Relaxed structures: amorphous SiO2/HfO2 with an oxide layer of 75% Gd and 25% P

Each slab has the added oxide between SiO2 below and HfO2 above. Learned potentials melted, quenched and relaxed it. DFT then relaxed only its middle, for up to 12 steps.

A slab (Gd6Hf24O110P2Si24), relaxed in r2SCAN:
166
Lattice="10.5 0 0 0 10.5 0 0 0 30" pbc="T T F"
O 9.98 6.447 5.393
O 8.835 9.25 5.413
O 1.002 4.284 5.739
O 8.344 1.584 5.82
Si 9.176 7.733 6.031
O 8.813 4.104 6.134
O 4.013 0.08 6.194
O 3.7 4.014 6.156
Si 10.143 5.045 6.233
O 7.734 7.048 6.223
O 5.351 8.254 6.187
Si 8.335 0.041 6.342
O 2.123 1.965 6.259
O 6.27 3.27 6.404
Si 2.203 3.553 6.564
O 1.362 9.98 6.618
Si 7.845 2.907 6.655
O 6.756 10.362 6.681
Si 2.582 0.539 6.847
O 5.545 5.747 6.774
Si 5.262 9.753 6.81
Si 6.294 7.138 6.904
Si 5.084 4.227 6.973
O 10.095 8.07 7.328
O 9.394 0.018 7.597
Si 0.196 9.522 7.683
O 10.331 5.324 7.835
O 1.98 3.914 8.152
O 7.871 2.614 8.27
O 2.798 0.661 8.446
O 4.989 9.603 8.397
O 4.756 4.007 8.542
O 6.611 7.559 8.451
Si 0.583 4.335 8.882
O 10.26 2.956 9.055
O 0.914 9.46 9.132
Si 5.739 8.533 9.344
Si 8.73 3.01 9.642
Si 2.072 10.417 9.69
O 4.579 7.644 10.043
Si 4.779 4.296 10.098
O 8.252 4.471 10.173
O 0.642 5.104 10.323
O 6.62 9.328 10.418
O 5.928 5.345 10.461
O 1.375 1.002 10.636
O 3.397 4.977 10.611
O 2.973 9.53 10.71
O 4.926 2.88 10.874
O 8.834 2.179 11.08
Si 7.326 5.267 11.293
Si 3.837 8.305 11.293
Si 0.358 5.385 11.921
O 7.813 6.652 11.873
Si 6.238 9.709 11.938
O 5.756 0.74 12.043
Si 3.189 5.51 12.111
O 2.978 7.173 12.089
Si 1.671 1.058 12.216
Si 4.726 1.958 12.182
O 3.191 1.557 12.386
O 0.095 6.903 12.393
O 4.911 8.84 12.369
Si 9.492 2.689 12.518
O 9.752 4.311 12.478
O 6.936 4.309 12.584
O 0.58 2.161 12.745
O 1.786 4.992 12.69
O 7.454 9.524 12.922
O 4.437 5.186 13.055
O 1.402 10.267 13.142
O 5.171 2.691 13.548
Si 5.672 4.237 13.594
Gd 8.727 7.789 13.567
O 8.802 2.101 13.848
Gd 1.587 8.143 13.864
O 9.515 10.02 14.613
Gd 7.401 0.377 14.784
Gd 0.339 1.104 14.944
O 5.955 4.598 15.096
O 10.482 7.622 15.082
O 7.515 8.471 15.435
O 3.002 8.938 15.405
O 2.591 0.899 15.63
O 5.002 10.47 15.962
P 3.465 10.228 16.079
Gd 9.751 8.971 16.69
O 8.087 0.56 16.796
O 4.859 6.689 16.773
O 7.432 5.739 16.917
O 5.753 2.349 17.007
Hf 5.98 4.257 17.036
Hf 6.731 7.694 17.027
O 0.18 0.529 17.089
O 2.474 5.87 17.245
O 3.348 10.132 17.654
P 3.862 6.206 17.798
O 8.516 7.725 17.944
Hf 5.325 0.72 18.148
O 6.334 9.303 18.227
Hf 8.862 1.266 18.436
O 4.447 4.88 18.398
O 0.546 8.13 18.494
O 7.314 3.968 18.55
Gd 1.679 1.012 18.662
O 10.384 2.606 18.68
O 3.658 2.044 18.801
O 10.265 5.379 18.819
Hf 8.272 5.859 18.826
O 3.514 7.253 18.883
Hf 1.419 6.419 18.957
O 6.963 1.397 19.225
O 6.55 6.834 19.18
O 9.431 10.226 19.43
O 1.9 4.752 20.047
O 4.873 10.151 20.019
Hf 6.724 8.544 20.133
O 1.763 9.973 20.228
Hf 3.363 3.353 20.254
Hf 10.426 3.785 20.28
Hf 10.493 8.854 20.309
Hf 7.142 3.148 20.362
Hf 3.48 8.858 20.362
O 8.577 4.724 20.547
O 1.691 2.335 20.74
O 8.678 7.793 20.709
O 8.874 2.228 20.774
O 5.212 2.781 20.838
O 1.617 7.448 20.767
O 5.106 7.714 20.924
O 3.443 3.547 22.423
O 10.445 3.548 22.42
O 6.948 3.552 22.425
O 3.458 8.801 22.431
O 6.954 8.802 22.436
O 10.449 8.798 22.432
O 3.449 1.025 22.621
O 6.95 1.028 22.627
O 10.45 1.024 22.614
O 3.449 6.278 22.618
O 6.949 6.278 22.625
O 10.45 6.277 22.619
Hf 1.698 2.142 22.905
Hf 5.199 2.143 22.912
Hf 8.701 2.143 22.908
Hf 1.7 7.393 22.913
Hf 5.201 7.394 22.917
Hf 8.701 7.397 22.918
Hf 3.446 4.807 24.005
Hf 6.948 4.808 24.009
Hf 10.447 4.807 24.003
Hf 3.451 10.059 24.012
Hf 6.951 10.06 24.017
Hf 10.452 10.061 24.01
O 1.698 0.711 24.436
O 5.198 0.71 24.441
O 8.704 0.712 24.438
O 1.696 3.518 24.373
O 5.197 3.517 24.379
O 8.698 3.519 24.377
O 1.698 5.957 24.434
O 5.195 5.957 24.44
O 8.7 5.958 24.438
O 1.703 8.769 24.382
O 5.201 8.771 24.387
O 8.701 8.77 24.39

A slab (Gd6Hf24O110P2Si24), relaxed in r2SCAN:
166
Lattice="10.5 0 0 0 10.5 0 0 0 30" pbc="T T F"
O 6.786 10.088 5.499
O 1.712 0.873 5.627
O 9.535 0.22 5.704
O 4.285 0.281 5.692
O 4.627 8.132 5.758
O 4.343 5.45 6.005
O 7.779 2.079 6.058
O 3.583 2.873 6.051
O 2.183 6.984 6.073
Si 5.308 9.598 6.109
Si 8.001 0.454 6.237
Si 3.167 1.306 6.26
Si 0.483 0.132 6.439
O 9.868 6.897 6.383
Si 3.774 6.914 6.47
O 8.024 4.979 6.65
O 0.832 9.074 6.712
Si 4.42 4.039 6.833
Si 0.841 7.464 6.861
Si 7.532 3.424 6.982
O 5.934 3.531 7.04
Si 8.569 6.41 7.272
O 7.524 7.674 7.514
O 5.565 9.463 7.706
O 7.997 10.326 7.766
O 0.487 0.898 7.885
O 3.092 1.121 7.865
O 3.866 6.94 8.114
O 8.294 2.97 8.333
O 3.903 4.361 8.348
Si 7.041 9.083 8.268
O 1.005 6.893 8.385
Si 1.804 0.98 8.83
O 9.058 6.115 8.783
Si 3.947 5.738 9.221
Si 10.413 6.501 9.498
O 1.716 2.315 9.771
Si 8.057 2.539 9.865
O 7.151 9.037 9.855
O 1.928 10.255 9.943
O 5.38 5.887 9.982
O 7.208 1.185 10.059
O 0.375 5.195 10.299
O 2.876 5.741 10.399
O 10.265 7.738 10.518
O 9.398 2.637 10.857
O 7.258 3.653 10.854
Si 7.265 10.269 10.93
Si 2.228 2.474 11.322
Si 1.621 5.33 11.317
O 3.792 2.27 11.44
Si 5.709 6.302 11.527
Si 1.96 10.212 11.584
O 7.282 6.699 11.721
O 5.846 10.247 11.741
O 4.873 7.676 11.805
O 8.556 10.246 11.834
Si 8.537 3.526 11.977
O 1.764 3.883 11.988
O 1.461 1.2 12.124
Si 0.242 7.783 12.066
O 3.353 9.735 12.175
O 1.349 6.598 12.307
O 0.812 9.287 12.305
Si 4.842 9.159 12.43
Gd 5.572 2.81 12.474
O 9.07 4.95 12.458
O 5.352 5.113 12.57
Si 8.329 6.37 12.907
O 9.496 7.498 13.027
O 7.968 2.518 13.095
Gd 9.725 0.71 13.352
O 5.242 8.99 13.995
O 7.71 6.218 14.349
O 5.582 3.154 14.543
O 6.761 0.392 14.621
O 9.965 2.678 14.749
O 4.258 0.51 15.014
O 1.999 3.109 15.011
Gd 5.67 5.402 15.072
P 5.507 10.147 15.102
O 9.599 10.155 15.152
Gd 7.511 2.392 15.61
P 0.665 2.912 15.712
Gd 3.936 2.465 16.142
O 7.423 4.514 16.286
Gd 8.959 6.148 16.348
O 0.298 8.047 16.422
Si 9.615 9.209 16.437
O 5.651 9.434 16.429
O 0.339 4.21 16.542
O 0.741 1.617 16.554
O 5.719 6.806 16.663
O 8.273 8.3 16.654
O 5.911 1.678 16.9
O 4.799 4.341 16.879
Hf 6.416 8.092 17.866
O 10.005 9.965 17.874
O 2.675 2.524 18.149
Hf 6.351 4.585 18.168
O 10.27 6.193 18.228
O 7.882 2.781 18.279
O 7.692 6.311 18.252
O 2.3 6.402 18.315
O 2.13 9.76 18.344
Hf 0.999 7.994 18.351
Hf 0.974 1.038 18.518
O 7.281 9.971 18.527
Hf 1.036 4.65 18.65
Hf 6.431 1.312 18.744
O 0.171 2.87 18.75
O 4.682 8.312 19.157
O 5.447 3.112 19.294
O 5.316 5.775 19.352
O 4.707 0.779 19.634
Hf 3.654 6.481 19.831
O 10.116 8.156 19.786
Hf 8.806 9.787 19.842
Hf 3.641 2.644 19.869
Hf 9.054 2.888 19.936
Hf 8.894 6.332 19.895
Hf 3.469 9.749 19.855
O 10.066 0.888 19.971
O 2.589 4.529 20.162
O 10.251 4.735 20.204
O 2.272 1.062 20.319
O 7.711 4.568 20.288
O 7.639 8.033 20.34
O 7.64 1.177 20.416
O 2.33 8.069 20.365
O 3.533 2.824 21.985
O 8.784 2.82 21.981
O 3.533 6.323 21.984
O 8.782 6.319 21.982
O 3.533 9.821 21.984
O 8.782 9.819 21.982
O 1.004 2.82 22.18
O 6.255 2.82 22.179
O 1.005 6.322 22.179
O 6.254 6.32 22.177
O 1.005 9.822 22.18
O 6.254 9.82 22.177
Hf 2.117 1.072 22.468
Hf 7.367 1.07 22.464
Hf 2.118 4.573 22.468
Hf 7.368 4.57 22.464
Hf 2.119 8.072 22.467
Hf 7.367 8.071 22.465
Hf 4.782 2.82 23.569
Hf 10.03 2.82 23.568
Hf 4.781 6.319 23.568
Hf 10.03 6.319 23.567
Hf 4.781 9.819 23.569
Hf 10.031 9.819 23.568
O 3.484 1.073 23.942
O 8.733 1.073 23.939
O 3.484 4.577 23.944
O 8.734 4.572 23.94
O 3.484 8.073 23.943
O 8.733 8.071 23.939
O 0.676 1.07 23.992
O 5.926 1.07 23.99
O 0.674 4.57 23.99
O 5.926 4.569 23.99
O 0.676 8.071 23.992
O 5.927 8.069 23.988

A slab (Gd6Hf24O110P2Si24), relaxed in r2SCAN:
166
Lattice="10.5 0 0 0 10.5 0 0 0 29" pbc="T T F"
O 10.209 9.089 5.033
O 7.659 10.104 5.023
O 9.969 1.146 5.12
O 5.818 1.536 5.138
O 5.078 9.391 5.098
O 4.571 6.675 5.214
O 2.568 8.235 5.233
O 1.618 2.688 5.383
Si 6.171 0 5.599
O 4.926 4.071 5.585
O 2.42 5.132 5.625
Si 9.177 10.267 5.553
Si 4.148 8.184 5.687
Si 1.2 8.951 5.747
O 7.561 3.459 5.773
O 1.77 10.483 5.759
Si 0.911 1.338 5.889
Si 6.017 2.934 5.977
Si 4.015 5.354 6.002
Si 1.333 4.062 6.218
O 10.188 4.301 6.225
Si 8.727 3.839 6.862
O 0.701 8.116 7.051
O 6.209 0.022 7.229
O 9.097 10.41 7.193
O 4.386 8.223 7.31
O 0.667 1.459 7.489
O 5.759 2.565 7.548
O 4.184 5.686 7.611
O 1.819 3.884 7.74
O 8.077 5.046 7.723
O 8.884 2.545 7.835
Si 9.695 1.157 8.079
Si 5.887 1.155 8.339
Si 4.749 7.035 8.37
O 0.593 6.138 8.601
O 6.361 6.863 8.581
Si 0.97 7.788 8.586
Si 1.226 4.692 9.042
Si 7.574 5.917 8.997
O 7.208 0.812 9.262
O 2.361 7.794 9.37
O 8.623 7.018 9.53
O 0.019 8.675 9.535
O 4.821 1.331 9.575
O 10.002 1.063 9.653
O 0.241 3.663 9.803
O 4.417 6.881 9.976
O 2.369 5.138 10.127
O 7.166 4.936 10.197
Si 9.23 8.221 10.389
O 5.823 9.175 10.448
Si 2.877 6.65 10.457
Si 6.967 10.272 10.508
Si 10.466 2.274 10.631
O 8.394 9.565 10.725
Si 5.185 1.772 11.13
O 5.545 3.312 11.345
O 1.31 1.824 11.414
O 9.217 2.472 11.632
Si 6.464 4.635 11.634
O 6.48 0.852 11.721
O 9.524 7.641 11.88
O 3.886 1.401 11.976
O 2.766 6.906 12.021
Gd 5.187 7.938 12.131
O 5.625 5.835 12.263
Si 2.447 1.846 12.566
O 7.621 4.294 12.711
O 10.264 4.592 12.778
Si 9.057 3.547 12.886
O 7.177 8.506 13.147
Si 8.77 8.225 13.202
O 2.497 3.254 13.31
Gd 1.657 5.234 13.37
O 2.139 0.495 13.497
O 4.071 9.196 13.748
O 9.465 9.609 13.714
Gd 7.99 0.724 13.991
O 8.894 2.599 14.175
O 9.186 7.161 14.406
P 2.859 9.948 14.391
O 1.816 8.902 14.774
O 0.577 5.012 15.507
O 2.829 5.947 15.482
O 3.478 0.126 15.59
O 6.072 7.055 15.651
O 6.597 0.394 15.765
Hf 7.962 6.47 15.802
Gd 10.351 9.087 15.759
Gd 5.2 9.25 16.016
O 9.247 0.405 16.123
O 7.291 4.65 16.174
Gd 4.964 5.161 16.362
P 1.744 5.306 16.393
O 8.421 8.252 16.78
O 2.501 4.08 16.999
Hf 7.815 0.463 17.375
O 1.248 6.168 17.635
O 5.591 3.462 17.79
O 8.839 5.953 17.852
O 3.86 6.323 17.916
O 0.948 9.024 17.86
O 3.906 9.202 17.953
O 6.527 9.374 18.08
O 0.416 2.542 18.235
Hf 7.523 4.254 18.2
O 6.373 6.078 18.25
O 8.01 2.266 18.262
Hf 2.55 7.778 18.444
Hf 7.66 7.651 18.561
Hf 2.201 3.204 18.787
O 3.44 1.721 19.022
O 8.985 0.072 19.072
Hf 10.25 5.833 19.518
Hf 9.697 2.111 19.592
Hf 5.111 2.589 19.556
O 9.083 4.173 19.645
Hf 0.012 9.421 19.594
Hf 5.088 9.404 19.583
O 3.779 4.233 19.73
Hf 4.861 5.935 19.656
O 9.201 7.707 19.745
O 5.968 0.737 20.008
O 1.168 7.61 20.028
O 3.794 7.737 20.026
O 0.783 0.713 20.142
O 6.366 4.268 20.09
O 1.142 4.425 20.058
O 6.306 7.812 20.108
O 5.065 2.482 21.716
O 10.315 2.479 21.712
O 5.068 5.98 21.715
O 10.32 5.982 21.714
O 5.068 9.483 21.716
O 10.318 9.484 21.715
O 2.343 2.482 21.914
O 7.594 2.48 21.911
O 2.347 5.98 21.913
O 7.596 5.981 21.909
O 2.346 9.482 21.912
O 7.595 9.481 21.919
Hf 1.232 0.73 22.197
Hf 6.483 0.731 22.201
Hf 1.233 4.231 22.199
Hf 6.482 4.231 22.198
Hf 1.235 7.731 22.198
Hf 6.484 7.73 22.2
Hf 3.818 2.481 23.303
Hf 9.07 2.479 23.299
Hf 3.82 5.979 23.302
Hf 9.069 5.979 23.3
Hf 3.82 9.481 23.301
Hf 9.072 9.48 23.303
O 2.675 0.731 23.725
O 5.116 0.732 23.674
O 7.926 0.733 23.727
O 10.368 0.732 23.672
O 2.674 4.231 23.727
O 5.116 4.23 23.672
O 7.924 4.231 23.722
O 10.365 4.23 23.669
O 2.676 7.731 23.724
O 5.117 7.729 23.672
O 7.926 7.728 23.726
O 10.367 7.732 23.671

A slab (Gd6Hf24O110P2Si24), relaxed in r2SCAN:
166
Lattice="10.5 0 0 0 10.5 0 0 0 30" pbc="T T F"
O 7.376 3.233 5.221
O 6.539 0.26 5.629
Si 7.037 1.801 6.006
O 9.09 5.178 6.121
O 6.461 5.6 6.175
Si 7.638 4.477 6.262
O 8.537 1.467 6.534
O 4.227 7.091 6.635
O 10.352 9.984 6.591
O 5.668 2.308 6.746
O 6.605 8.215 6.694
O 0.634 2.072 6.814
O 10.481 7.232 6.849
Si 6.073 9.755 6.846
Si 5.798 6.813 7.004
O 4.453 9.65 6.983
Si 9.944 0.983 7.12
O 2.06 8.692 7.116
O 3.15 3.108 7.211
O 0.946 4.693 7.223
Si 10.15 5.696 7.247
Si 0.469 8.68 7.366
Si 3.575 8.362 7.453
Si 1.544 3.213 7.552
O 7.687 3.846 7.76
Si 4.573 2.698 7.872
O 6.627 10.364 8.261
O 5.784 6.479 8.611
O 9.738 0.863 8.721
O 9.519 5.755 8.74
O 4.537 1.378 8.828
O 5.279 3.87 8.787
O 0.088 8.867 8.948
O 3.736 7.984 9.042
O 1.504 2.949 9.14
Si 6.876 3.673 9.144
Si 5.978 0.838 9.393
O 6.982 2.125 9.614
Si 10.213 10.227 9.759
Si 4.85 7.054 9.86
Si 8.664 5.8 10.094
O 7.395 4.786 10.154
O 1.008 0.469 10.428
O 3.955 5.789 10.384
O 8.235 7.306 10.4
Si 1.421 2.036 10.473
O 9.016 9.875 10.769
O 5.911 0.203 10.905
O 2.915 2.021 11.102
O 1.677 5.047 11.128
O 5.498 7.598 11.21
O 9.561 5.163 11.263
Si 8.929 8.376 11.433
O 0.39 2.806 11.487
Si 3.172 5.304 11.645
O 10.451 7.895 11.643
Si 0.335 4.396 11.795
O 3.916 4.071 12.379
Si 5.887 0.4 12.523
Si 3.54 2.52 12.498
O 4.83 1.622 12.847
O 8.089 8.416 12.787
O 2.974 6.32 13.002
O 7.243 0.802 13.316
O 0.442 4.773 13.343
O 5.124 9.675 13.302
Gd 0.673 7.119 13.402
Gd 6.249 7.61 13.392
O 2.506 2.122 13.672
O 1.063 9.361 13.887
Gd 3.04 10.461 14.029
O 9.263 2.365 14.249
Si 8.256 1.187 14.546
P 3.263 5.973 14.579
O 7.633 5.808 14.666
O 4.761 6.065 14.735
Gd 0.734 3.1 14.818
O 9.136 10.334 14.936
O 2.613 4.726 15.049
O 9.759 7.145 15.05
Si 0.2 9.986 15.111
O 2.559 7.23 15.184
O 1.035 0.871 15.503
P 8.843 6.057 15.544
O 6.331 8.161 15.681
O 9.812 4.789 15.798
O 7.296 1.495 15.903
O 3.544 9.887 16.011
O 0.587 9.209 16.499
Gd 6.041 6.107 16.677
O 6.12 3.876 16.785
Gd 5.605 9.811 16.763
O 8.345 6.216 16.992
Hf 2.448 8.296 17.015
O 0.423 2.735 17.145
Si 6.918 2.557 17.158
Hf 0.756 0.744 17.617
Hf 9.877 4.287 17.742
O 4.425 7.885 17.651
O 8.274 3.075 18.044
O 6.039 1.49 18.078
O 1.705 6.808 18.083
O 9.489 0.343 18.33
O 2.052 9.751 18.406
O 1.14 4.409 19.146
O 5.245 5.908 19.05
O 5.216 9.819 19.079
O 8.868 5.373 19.23
O 1.519 1.488 19.4
Hf 5.039 7.907 19.598
O 7.132 7.88 19.916
Hf 5.309 1.108 19.966
O 3.905 2.815 19.998
Hf 1.549 6.404 19.979
Hf 8.949 0.701 20.144
O 0.108 7.902 20.142
O 6.488 2.977 20.21
O 3.033 7.935 20.306
O 9.665 2.511 20.386
Hf 1.924 3.121 20.374
Hf 8.252 3.876 20.403
Hf 5.088 4.472 20.374
Hf 1.87 9.707 20.368
Hf 8.809 7.008 20.468
O 7.031 0.454 20.836
O 3.481 0.25 20.923
O 3.187 5.187 20.875
O 6.994 5.392 21.011
O 0.02 10.442 20.977
O 10.384 5.559 21.056
O 1.676 4.011 22.541
O 5.17 4.011 22.539
O 8.673 4.016 22.535
O 1.671 9.262 22.537
O 5.179 9.263 22.535
O 8.669 9.264 22.538
O 1.672 1.287 22.737
O 5.175 1.287 22.731
O 8.673 1.292 22.722
O 1.675 6.536 22.733
O 5.173 6.539 22.729
O 8.672 6.539 22.73
Hf 3.422 0.174 23.02
Hf 6.925 0.172 23.02
Hf 10.421 0.174 23.021
Hf 3.424 5.422 23.025
Hf 6.922 5.423 23.02
Hf 10.423 5.425 23.02
Hf 1.673 2.76 24.125
Hf 5.175 2.756 24.122
Hf 8.673 2.758 24.116
Hf 1.673 8.008 24.12
Hf 5.175 8.008 24.12
Hf 8.672 8.009 24.121
O 3.425 1.609 24.548
O 6.928 1.607 24.545
O 10.418 1.61 24.548
O 3.422 4.05 24.499
O 6.921 4.049 24.49
O 10.421 4.052 24.492
O 3.425 6.86 24.548
O 6.922 6.858 24.547
O 10.423 6.86 24.546
O 3.423 9.301 24.489
O 6.922 9.3 24.496
O 10.418 9.301 24.493

A slab (Gd6Hf24O110P2Si24), relaxed in r2SCAN:
166
Lattice="10.5 0 0 0 10.5 0 0 0 30" pbc="T T F"
O 6.931 1.698 5.432
O 6.355 4.455 5.662
O 7.755 9.486 5.656
O 8.863 3.273 5.781
O 6.727 7.056 5.931
O 9.401 7.14 6.019
Si 7.271 3.165 6.076
Si 6.895 0.259 6.234
O 5.298 10.439 6.236
O 0.881 2.665 6.269
O 4.234 6.1 6.346
Si 8.002 7.991 6.318
Si 5.842 5.8 6.477
O 1.516 6.285 6.485
O 3.029 1.208 6.854
Si 10.006 3.238 6.918
O 3.01 3.944 6.876
Si 10.464 6.344 7.025
Si 2.876 5.554 7.07
Si 2.219 2.569 7.188
Si 4.367 0.51 7.439
O 10.113 4.796 7.364
O 7.133 3.147 7.689
O 7.339 0.576 7.792
O 8.03 8.326 7.902
O 6.109 5.636 8.064
O 9.803 2.257 8.237
O 5.075 1.674 8.342
O 10.271 7.116 8.449
O 4.183 9.731 8.401
Si 6.678 1.872 8.559
O 2.779 5.827 8.669
O 1.797 2.549 8.768
Si 8.895 7.682 9.107
O 5.822 8.034 9.244
Si 0.347 2.329 9.447
Si 6.231 6.487 9.423
Si 4.59 8.943 9.74
O 7.836 6.552 9.775
O 7.174 2.077 10.054
Si 3.389 6.334 10.105
O 3.372 7.96 10.156
O 0.238 0.963 10.277
O 4.981 5.888 10.342
O 9.444 8.52 10.363
O 10.442 3.534 10.45
O 5.081 9.821 11.017
O 2.438 5.863 11.33
Si 7.015 2.352 11.647
O 7.353 8.828 11.837
Si 0.255 0.69 11.864
O 5.621 3.143 11.887
Si 8.952 8.819 11.867
Si 9.962 3.441 11.994
O 8.334 3.273 12.066
O 1.69 0.112 12.207
Si 6.197 9.902 12.21
O 9.528 10.262 12.247
O 6.877 0.867 12.286
O 2.884 3.5 12.25
Si 2.096 4.912 12.587
O 0.066 2.087 12.698
O 0.433 4.562 12.73
O 4.051 1.226 12.765
Si 4.302 2.844 12.817
O 9.517 7.787 13.014
Si 2.776 0.401 13.351
O 5.723 9.361 13.669
O 3.167 9.397 13.786
O 2.444 5.33 14.108
O 4.538 3.429 14.268
O 2.23 1.27 14.605
P 9.474 7.99 14.595
O 7.204 2.133 14.687
Si 4.482 9.03 14.664
O 9.703 9.433 14.913
Gd 1.153 3.357 14.995
O 9.359 3.558 15.021
O 8.207 7.362 15.131
Gd 4.942 5.288 15.197
O 0.111 7.095 15.206
O 4.256 7.52 15.202
O 7.198 4.685 15.3
P 7.872 3.284 15.383
O 4.528 10.091 15.901
Gd 2.172 7.248 16.26
O 1.693 9.41 16.395
Gd 9.154 5.761 16.49
Hf 2.801 0.671 16.605
Gd 6.283 0.976 16.665
O 0.802 4.691 16.71
O 1.067 1.888 16.805
O 4.232 2.041 16.933
O 7.824 2.912 16.883
O 3.846 4.879 16.93
Gd 10.146 10.462 16.894
O 7.974 10.044 17.113
O 9.053 7.253 18.218
Hf 0.646 3.465 18.353
Hf 4.425 3.623 18.357
O 6.235 4.757 18.436
O 2.822 7.468 18.407
O 9.369 4.693 18.469
O 5.795 10.101 18.502
O 2.849 10.489 18.528
O 9.534 2.144 18.623
O 6.138 2.211 18.637
O 6.003 7.632 18.682
Hf 7.766 8.857 18.746
O 2.542 2.867 18.848
Hf 7.779 3.504 18.989
O 9.887 9.84 18.982
Hf 4.269 8.868 19.069
O 1.015 4.995 19.679
O 4.15 5.094 19.856
Hf 6.027 6.107 20.017
Hf 9.515 6.253 19.993
Hf 2.742 1.234 20.122
Hf 2.467 6.313 20.087
Hf 5.989 0.86 20.159
Hf 9.459 0.855 20.157
O 7.691 10.232 20.237
O 7.797 5.013 20.375
O 0.81 1.818 20.533
O 4.398 2.302 20.548
O 7.899 7.528 20.53
O 4.276 10.236 20.545
O 7.809 2.22 20.599
O 0.74 7.37 20.595
O 4.272 7.53 20.605
O 2.563 1.049 22.221
O 6.065 1.049 22.22
O 9.561 1.043 22.218
O 2.557 6.298 22.219
O 6.064 6.3 22.216
O 9.566 6.293 22.217
O 2.563 3.574 22.409
O 6.063 3.575 22.407
O 9.563 3.569 22.413
O 2.563 8.824 22.41
O 6.062 8.826 22.408
O 9.564 8.82 22.41
Hf 0.813 2.455 22.701
Hf 4.313 2.458 22.702
Hf 7.812 2.456 22.703
Hf 0.812 7.704 22.703
Hf 4.311 7.71 22.699
Hf 7.812 7.707 22.697
Hf 2.562 5.042 23.801
Hf 6.063 5.043 23.798
Hf 9.563 5.041 23.801
Hf 2.563 10.291 23.802
Hf 6.064 10.292 23.801
Hf 9.563 10.289 23.801
O 0.811 1.081 24.173
O 4.313 1.083 24.172
O 7.813 1.083 24.177
O 0.814 3.89 24.227
O 4.313 3.893 24.227
O 7.81 3.893 24.227
O 0.81 6.331 24.177
O 4.311 6.333 24.169
O 7.812 6.334 24.169
O 0.813 9.14 24.229
O 4.314 9.141 24.229
O 7.812 9.141 24.224
